Relaxed structures: Pnnm Zr2Se(010) on P63/mmc Ru(0001)

2 cells of Zr2Se(010) on 14 of Ru(0001), with [001] along [5-4-10]; the film is strained by −1.3% and −2.3% in the plane and +1.7% along its normal. The learned potential PET-MAD placed the film on the substrate, for up to three pairs of terminations. DFT then relaxed up to 6 Å on each side of the interface, with the rest of the substrate held and the rest of the film rigid, and the same atoms of each slab alone.

The interface (84 Ru, 24 Se and 48 Zr atoms), relaxed in r2SCAN+rVV10:
156
Lattice="-1.3496 7.0126 0 -12.1462 -2.3375 0 0 0 40.96" pbc="T T F"
Ru -12.145 -0.78 6.698
Ru -9.446 -0.78 6.698
Ru -6.747 -0.78 6.698
Ru -10.796 1.557 6.698
Ru -8.097 1.557 6.698
Ru -5.397 1.557 6.698
Ru -2.698 1.557 6.698
Ru -12.145 3.895 6.698
Ru -9.446 3.895 6.698
Ru -6.747 3.895 6.698
Ru -4.048 3.895 6.698
Ru -1.349 3.895 6.698
Ru -5.397 6.232 6.698
Ru -2.698 6.232 6.698
Ru -10.796 -1.558 8.75
Ru -8.097 -1.558 8.75
Ru -12.146 0.78 8.75
Ru -9.447 0.78 8.75
Ru -6.748 0.78 8.75
Ru -4.049 0.78 8.75
Ru -1.349 0.78 8.75
Ru -10.796 3.117 8.75
Ru -8.097 3.117 8.75
Ru -5.398 3.117 8.75
Ru -2.699 3.117 8.75
Ru -6.748 5.455 8.75
Ru -4.049 5.455 8.75
Ru -1.349 5.455 8.75
Ru -12.147 -0.78 10.902
Ru -9.448 -0.78 10.902
Ru -6.749 -0.78 10.902
Ru -10.797 1.557 10.902
Ru -8.098 1.557 10.902
Ru -5.399 1.557 10.902
Ru -2.7 1.557 10.902
Ru -12.147 3.895 10.902
Ru -9.448 3.895 10.902
Ru -6.749 3.895 10.902
Ru -4.049 3.895 10.902
Ru -1.35 3.895 10.902
Ru -5.399 6.232 10.902
Ru -2.7 6.232 10.902
Ru -10.821 -1.566 13.015
Ru -12.181 0.758 13.028
Ru -9.446 0.794 13.01
Ru -6.718 0.794 13.023
Ru -10.795 3.131 13.025
Ru -8.093 3.147 13.018
Ru -2.717 3.116 13.049
Ru -9.436 5.441 13.005
Ru -6.729 5.458 13.042
Ru -4.039 0.791 13.073
Ru -1.367 0.775 13.069
Ru -5.386 3.121 13.071
Ru -4.05 5.443 13.072
Ru -1.363 5.455 13.061
Ru -9.44 -0.82 15.033
Ru -6.729 -0.777 15.072
Ru -10.857 1.558 15.057
Ru -8.044 1.606 15.068
Ru -12.15 -0.806 15.163
Ru -4.027 -0.757 15.23
Ru -5.395 1.584 15.203
Ru -2.707 1.569 15.232
Ru -12.135 3.903 15.16
Ru -9.433 3.893 15.172
Ru -6.742 3.9 15.22
Ru -4.069 3.918 15.237
Ru -1.343 3.886 15.191
Ru -2.723 6.221 15.215
Ru -9.441 0.795 16.938
Ru -8.092 -1.452 17.161
Ru -6.847 0.755 17.225
Ru -6.791 5.5 17.222
Ru -10.688 -1.547 17.275
Ru -12.039 0.742 17.302
Ru -1.364 0.762 17.275
Ru -10.85 3.004 17.252
Ru -8.091 3.116 17.318
Ru -2.716 3.127 17.263
Ru -1.274 5.477 17.277
Ru -4.069 0.79 17.357
Ru -5.414 3.155 17.418
Ru -4.155 5.436 17.424
Zr -9.277 0.611 19.322
Zr -9.943 4.197 19.301
Se -1.862 2.118 19.387
Se -2.527 5.624 19.381
Zr -6.028 1.317 19.597
Zr -11.732 -1.563 19.683
Zr -12.408 1.917 19.734
Zr -6.654 4.73 19.673
Zr -3.159 0.018 20.448
Zr -3.865 3.546 20.373
Se -7.466 -0.812 20.73
Se -8.199 2.674 20.738
Se -10.842 0.387 21.488
Se -11.508 3.912 21.479
Zr -1.293 2.215 22.123
Zr -1.973 5.736 22.111
Zr -5.575 -0.426 22.597
Se -3.937 1.712 22.555
Zr -6.261 3.072 22.573
Se -4.621 5.201 22.56
Zr -8.44 0.827 22.752
Zr -9.121 4.338 22.757
Zr -10.898 -1.445 23.537
Zr -11.582 2.066 23.52
Zr -2.357 0.191 24.287
Zr -3.03 3.702 24.29
Zr -5.448 1.427 25.135
Zr -6.123 4.933 25.135
Zr -7.589 -0.829 25.195
Se -9.927 0.548 25.166
Zr -8.264 2.678 25.195
Se -10.601 4.054 25.166
Zr -0.473 2.391 25.704
Zr -1.148 5.898 25.704
Se -3.086 1.867 26.35
Se -3.761 5.373 26.35
Zr -10.219 -1.308 27.164
Se -5.631 -0.422 27.231
Zr -10.893 2.198 27.164
Se -6.306 3.084 27.231
Zr -7.897 0.952 27.871
Zr -8.572 4.458 27.871
Zr -1.486 0.363 27.988
Zr -2.161 3.87 27.988
Se -12.041 0.157 28.624
Se -12.715 3.663 28.624
Zr -4.488 1.621 28.691
Zr -5.163 5.128 28.691
Se -8.824 -1.042 29.475
Se -9.499 2.464 29.475
Zr -6.207 -0.532 30.113
Zr -6.882 2.974 30.113
Zr -11.162 -1.49 30.747
Se -3.506 -0.013 30.662
Zr -11.837 2.017 30.747
Zr -1.847 2.122 30.687
Se -4.181 3.493 30.662
Zr -2.522 5.628 30.687
Zr -8.77 0.79 31.523
Zr -9.445 4.296 31.523
Zr -5.152 1.49 32.264
Zr -5.826 4.997 32.264
Zr -2.058 0.264 33.125
Zr -2.733 3.77 33.125
Zr -12.001 0.167 33.179
Zr -12.676 3.673 33.179
Se -9.634 -1.197 33.282
Se -10.309 2.309 33.282
Zr -6.936 -0.675 33.535
Zr -7.61 2.832 33.535
Se -4.433 -0.193 34.329
Se -5.108 3.313 34.329

The strained slab of Pnnm Zr2Se(010) alone (24 Se and 48 Zr atoms), relaxed in r2SCAN+rVV10:
72
Lattice="-1.3496 7.0126 0 -12.1462 -2.3375 0 0 0 28.8" pbc="T T F"
Se -1.655 2.174 6.783
Se -2.33 5.681 6.783
Zr -9.329 0.696 6.926
Zr -10.004 4.201 6.926
Zr -11.531 -1.545 7.447
Zr -12.205 1.962 7.447
Zr -5.706 1.395 7.842
Zr -6.381 4.901 7.842
Zr -2.853 0.126 8.22
Zr -3.527 3.632 8.22
Se -7.436 -0.759 8.267
Se -8.111 2.747 8.268
Se -10.716 0.43 9.142
Se -11.39 3.936 9.142
Zr -1.222 2.258 9.719
Zr -1.897 5.765 9.718
Se -3.922 1.739 10.184
Se -4.597 5.246 10.184
Zr -5.543 -0.39 10.294
Zr -6.218 3.116 10.295
Zr -8.379 0.874 10.377
Zr -9.053 4.381 10.377
Zr -10.863 -1.416 11.171
Zr -11.538 2.09 11.171
Zr -2.339 0.226 11.915
Zr -3.014 3.733 11.915
Zr -7.572 -0.799 12.847
Se -9.909 0.578 12.818
Zr -5.431 1.457 12.787
Zr -8.246 2.708 12.847
Se -10.584 4.084 12.818
Zr -6.106 4.963 12.787
Zr -12.602 0.084 13.357
Zr -13.276 3.59 13.357
Se -3.069 1.897 14.002
Se -3.743 5.403 14.002
Zr -10.201 -1.279 14.816
Zr -10.876 2.228 14.816
Se -5.613 -0.392 14.883
Se -6.288 3.114 14.883
Zr -7.88 0.981 15.523
Zr -8.554 4.488 15.523
Zr -1.469 0.393 15.64
Zr -2.143 3.899 15.64
Se -12.023 0.187 16.276
Zr -4.47 1.651 16.343
Se -12.698 3.693 16.276
Zr -5.145 5.157 16.343
Se -8.807 -1.012 17.127
Se -9.482 2.494 17.127
Zr -6.189 -0.503 17.765
Zr -6.864 3.004 17.765
Se -3.488 0.016 18.314
Zr -1.83 2.152 18.339
Se -4.163 3.523 18.314
Zr -2.505 5.658 18.339
Zr -11.145 -1.46 18.399
Zr -11.82 2.047 18.399
Zr -8.753 0.82 19.175
Zr -9.427 4.326 19.175
Zr -5.134 1.52 19.916
Zr -5.809 5.027 19.916
Zr -11.983 0.197 20.831
Zr -2.04 0.293 20.777
Zr -12.658 3.703 20.831
Zr -2.715 3.8 20.777
Se -9.617 -1.167 20.934
Se -10.292 2.339 20.934
Zr -6.918 -0.645 21.188
Zr -7.593 2.862 21.188
Se -4.415 -0.164 21.982
Se -5.09 3.343 21.982

The interface (84 Ru, 24 Se and 48 Zr atoms), relaxed in r2SCAN+rVV10:
156
Lattice="-1.3496 7.0126 0 -12.1462 -2.3375 0 0 0 40.96" pbc="T T F"
Ru -12.145 -0.78 6.785
Ru -9.446 -0.78 6.785
Ru -6.747 -0.78 6.785
Ru -10.796 1.557 6.785
Ru -8.097 1.557 6.785
Ru -5.397 1.557 6.785
Ru -2.698 1.557 6.785
Ru -12.145 3.895 6.785
Ru -9.446 3.895 6.785
Ru -6.747 3.895 6.785
Ru -4.048 3.895 6.785
Ru -1.349 3.895 6.785
Ru -5.397 6.232 6.785
Ru -2.698 6.232 6.785
Ru -10.796 -1.558 8.837
Ru -8.097 -1.558 8.837
Ru -12.146 0.78 8.837
Ru -9.447 0.78 8.837
Ru -6.748 0.78 8.837
Ru -4.049 0.78 8.837
Ru -1.349 0.78 8.837
Ru -10.796 3.117 8.837
Ru -8.097 3.117 8.837
Ru -5.398 3.117 8.837
Ru -2.699 3.117 8.837
Ru -6.748 5.455 8.837
Ru -4.049 5.455 8.837
Ru -1.349 5.455 8.837
Ru -12.147 -0.78 10.989
Ru -9.448 -0.78 10.989
Ru -6.749 -0.78 10.989
Ru -10.797 1.557 10.989
Ru -8.098 1.557 10.989
Ru -5.399 1.557 10.989
Ru -2.7 1.557 10.989
Ru -12.147 3.895 10.989
Ru -9.448 3.895 10.989
Ru -6.749 3.895 10.989
Ru -4.049 3.895 10.989
Ru -1.35 3.895 10.989
Ru -5.399 6.232 10.989
Ru -2.7 6.232 10.989
Ru -10.794 -1.565 13.115
Ru -12.154 0.783 13.109
Ru -9.449 0.773 13.113
Ru -6.742 0.774 13.127
Ru -4.056 0.761 13.146
Ru -1.372 0.769 13.114
Ru -10.795 3.121 13.121
Ru -8.095 3.116 13.131
Ru -5.409 3.116 13.143
Ru -2.71 3.113 13.125
Ru -9.438 5.449 13.116
Ru -6.742 5.442 13.149
Ru -4.056 5.453 13.136
Ru -1.361 5.45 13.116
Ru -12.158 -0.792 15.167
Ru -9.434 -0.79 15.234
Ru -5.394 1.549 15.246
Ru -10.788 1.554 15.23
Ru -8.108 1.558 15.207
Ru -2.742 1.559 15.248
Ru -12.147 3.87 15.232
Ru -1.363 3.895 15.204
Ru -6.742 -0.795 15.252
Ru -9.441 3.907 15.266
Ru -6.751 3.889 15.308
Ru -4.081 3.879 15.257
Ru -5.4 6.226 15.293
Ru -2.715 6.222 15.259
Ru -10.803 -1.509 17.247
Ru -12.157 0.739 17.229
Ru -1.38 0.75 17.244
Ru -9.432 0.771 17.309
Ru -6.765 0.774 17.265
Ru -10.759 3.134 17.333
Ru -8.153 3.081 17.337
Ru -2.748 3.116 17.303
Ru -1.342 5.454 17.306
Ru -9.445 5.435 17.368
Ru -4.062 5.409 17.352
Ru -6.734 5.526 17.444
Ru -4.074 0.791 17.47
Ru -5.415 3.04 17.527
Se -1.29 3.209 19.382
Se -1.975 6.767 19.389
Zr -10.861 1.463 19.552
Zr -11.466 4.76 19.601
Zr -6.14 0.518 19.72
Zr -6.8 4.01 19.7
Zr -4.582 6.329 19.849
Zr -3.834 2.743 19.885
Se -8.367 1.892 20.529
Se -9.054 5.412 20.496
Zr -1.341 5.04 21.317
Zr -0.655 1.536 21.352
Zr -9.391 -0.131 22.042
Zr -10.048 3.386 22.045
Zr -4.096 0.885 22.558
Zr -4.779 4.405 22.563
Zr -7.55 5.69 22.748
Zr -6.878 2.184 22.765
Se -2.461 3.025 22.841
Se -3.125 6.521 22.855
Zr -11.868 1.213 23.405
Zr -12.537 4.707 23.41
Se -9.211 1.719 24.009
Se -9.883 5.233 24.008
Se -6.011 0.528 24.843
Zr -1.42 1.404 24.779
Se -6.686 4.034 24.843
Zr -2.095 4.91 24.779
Zr -4.416 2.644 25.48
Zr -5.091 6.15 25.48
Zr -10.149 -0.28 25.603
Zr -10.824 3.227 25.603
Se -12.422 1.108 26.237
Se -13.097 4.615 26.237
Zr -7.83 1.994 26.298
Zr -8.504 5.501 26.298
Se -2.815 1.127 27.122
Se -3.489 4.634 27.122
Zr -5.438 0.638 27.765
Zr -6.113 4.144 27.765
Se -8.12 0.105 28.297
Zr -10.454 1.459 28.275
Zr -0.455 1.587 28.336
Se -8.795 3.611 28.297
Zr -11.129 4.966 28.275
Zr -1.13 5.094 28.336
Zr -3.58 2.783 29.162
Zr -4.255 6.289 29.162
Zr -7.151 2.111 29.917
Zr -7.826 5.617 29.917
Zr -9.647 -0.199 30.772
Zr -12.487 1.079 30.776
Zr -10.322 3.308 30.772
Zr -13.161 4.586 30.776
Se -1.97 1.284 30.919
Se -2.645 4.79 30.919
Zr -4.672 0.763 31.357
Zr -5.346 4.269 31.357
Se -7.3 0.263 31.93
Se -7.975 3.77 31.93
Se -10.644 1.433 32.915
Zr -3.051 2.891 32.865
Se -11.319 4.939 32.915
Zr -3.726 6.397 32.865
Zr -12.317 -0.711 33.172
Zr -12.992 2.795 33.172
Zr -6.451 2.243 33.572
Zr -7.125 5.749 33.572
Zr -8.671 -0.004 34.118
Zr -9.345 3.502 34.118
Se -4.215 0.854 34.3
Se -4.89 4.36 34.3

The strained slab of Pnnm Zr2Se(010) alone (24 Se and 48 Zr atoms), relaxed in r2SCAN+rVV10:
72
Lattice="-1.3496 7.0126 0 -12.1462 -2.3375 0 0 0 28.8" pbc="T T F"
Se -1.532 3.142 6.807
Se -2.21 6.659 6.809
Zr -11.2 1.389 7.622
Zr -11.838 4.698 7.629
Se -8.486 1.806 7.777
Se -9.16 5.317 7.78
Zr -6.097 0.452 7.919
Zr -6.752 3.959 7.925
Zr -3.893 2.648 8.037
Zr -4.585 6.24 8.037
Zr -0.78 1.474 8.866
Zr -1.505 4.97 8.855
Zr -9.313 -0.169 9.589
Zr -9.934 3.347 9.594
Zr -6.867 2.124 10.402
Zr -7.541 5.627 10.402
Zr -4.05 0.844 10.486
Se -2.409 2.975 10.512
Zr -4.734 4.349 10.46
Se -3.085 6.488 10.512
Zr -11.847 1.164 10.994
Zr -12.52 4.667 10.993
Se -9.226 1.659 11.637
Se -9.902 5.176 11.637
Se -6.014 0.474 12.524
Zr -1.423 1.35 12.46
Se -6.689 3.98 12.524
Zr -2.098 4.856 12.46
Zr -4.419 2.59 13.16
Zr -5.094 6.096 13.16
Zr -10.152 -0.334 13.284
Zr -10.827 3.173 13.284
Se -12.425 1.055 13.918
Se -13.1 4.561 13.918
Zr -7.832 1.94 13.979
Zr -8.507 5.447 13.979
Se -2.818 1.073 14.803
Se -3.492 4.58 14.803
Zr -5.441 0.584 15.446
Zr -6.116 4.09 15.446
Se -8.123 0.051 15.978
Zr -10.457 1.406 15.956
Zr -0.458 1.533 16.017
Se -8.798 3.558 15.978
Zr -11.132 4.912 15.956
Zr -1.133 5.04 16.017
Zr -3.583 2.729 16.843
Zr -4.258 6.235 16.843
Zr -7.154 2.057 17.598
Zr -7.829 5.563 17.598
Zr -9.65 -0.252 18.453
Zr -12.49 1.025 18.457
Zr -10.325 3.254 18.453
Zr -13.164 4.532 18.457
Se -1.973 1.23 18.6
Se -2.648 4.736 18.6
Zr -4.675 0.709 19.038
Zr -5.349 4.215 19.038
Se -7.303 0.209 19.611
Se -7.978 3.716 19.611
Zr -3.054 2.837 20.546
Zr -3.729 6.344 20.546
Se -10.647 1.379 20.596
Se -11.322 4.886 20.596
Zr -12.32 -0.765 20.852
Zr -12.995 2.741 20.852
Zr -6.454 2.189 21.252
Zr -7.128 5.695 21.252
Zr -8.674 -0.058 21.799
Zr -9.348 3.448 21.799
Se -4.218 0.8 21.981
Se -4.893 4.306 21.981
